Relaxed crystal structures

CeMgSi2Te6 (R3), relaxed in r2SCAN:
{"group": "R3", "cell": {"a": 7.18, "c": 22.654}, "sites": [["Ce", "3a", 0, 0, 0.3333], ["Mg", "3a", 0, 0, 0.6669], ["Si", "3a", 0, 0, 0.0509], ["Si", "3a", 0, 0, 0.9489], ["Te", "9b", 0.339, 0.0105, 0.0856], ["Te", "9b", 0.6717, 0.0114, 0.9145]]}

CeTi2Te6 (R-3), relaxed in r2SCAN:
{"group": "R-3", "cell": {"a": 7.053, "c": 20.241}, "sites": [["Ce", "3a", 0, 0, 0], ["Ti", "6c", 0, 0, 0.3337], ["Te", "18f", 0.3626, 0.0002, 0.0826]]}
